Relaxed crystal structures

Ag2MnF4 (I4/mmm), relaxed in r2SCAN+U:
{"group": "I4/mmm", "cell": {"a": 4.139, "c": 12.013}, "sites": [["Ag", "4e", 0, 0, 0.3576], ["Mn", "2a", 0, 0, 0], ["F", "4c", 0, 0.5, 0], ["F", "4e", 0, 0, 0.1723]]}

MnAuF5 (P4/mmm), relaxed in r2SCAN+U:
{"group": "P4/mmm", "cell": {"a": 5.671, "c": 3.855}, "sites": [["Au", "1c", 0.5, 0.5, 0], ["Mn", "1a", 0, 0, 0], ["F", "1b", 0, 0, 0.5], ["F", "4j", 0.2519, 0.2519, 0]]}

PbMnF6 (Fm-3m), relaxed in r2SCAN+U:
{"group": "Fm-3m", "cell": {"a": 8.286}, "sites": [["Mn", "4a", 0, 0, 0], ["Pb", "4b", 0.5, 0.5, 0.5], ["F", "24e", 0.2464, 0, 0]]}
